Relaxed point defects in CoFeP (Pnma)

Each is one defect in a periodic cell, named by the atoms that it adds and removes. Nearby atoms may have rearranged, and its site needn't be the most stable one. Unless it was free, the lattice is the bulk crystal's, which may come from another functional.

One interstitial H atom (Co16Fe16HP16, net moment 34 μB), relaxed in r2SCAN with the lattice free:
49
Lattice="11.5592 0 0.0061 17.3353 0 -6.4465 5.7796 6.9585 0.003" pbc="T T T"
Co 22.306 0.862 -6.024
Co 28.082 0.86 -6.012
Co 22.302 4.353 -6.016
Co 28.086 4.35 -6.021
P 18.673 0.907 -5.612
P 24.491 0.868 -5.644
P 24.453 4.306 -5.609
P 30.27 4.345 -5.641
Fe 20.429 2.61 -5.4
Fe 26.208 2.603 -5.397
Fe 20.423 6.086 -5.397
Fe 26.238 6.085 -5.385
Fe 17.519 6.086 -4.275
Fe 17.53 2.609 -4.245
Fe 23.309 2.603 -4.242
Fe 23.319 6.086 -4.242
P 15.814 0.865 -4.002
P 21.599 0.869 -4.003
P 15.82 4.344 -4.007
P 21.594 4.348 -3.999
Co 13.634 0.869 -3.633
Co 19.422 0.87 -3.628
Co 13.643 4.343 -3.631
Co 19.414 4.344 -3.63
Co 15.244 2.606 -2.789
Co 21.024 2.607 -2.786
Co 15.246 6.086 -2.792
Co 21.013 6.086 -2.782
P 18.802 6.085 -2.471
P 13.061 2.608 -2.422
P 18.84 2.604 -2.419
P 13.071 6.086 -2.428
Fe 11.347 0.864 -2.18
Fe 17.131 0.867 -2.183
Fe 11.351 4.346 -2.186
Fe 17.127 4.349 -2.177
Fe 8.462 0.873 -1.022
Fe 14.227 0.897 -0.996
Fe 8.448 4.316 -0.999
Fe 14.242 4.34 -1.019
P 4.392 2.61 -0.781
P 10.172 2.603 -0.778
P 10.246 6.086 -0.807
P 15.937 6.086 -0.776
H 8.17 6.086 -0.48
Co 6.566 2.598 -0.413
Co 12.345 2.615 -0.41
Co 6.59 6.086 -0.409
Co 12.383 6.086 -0.411
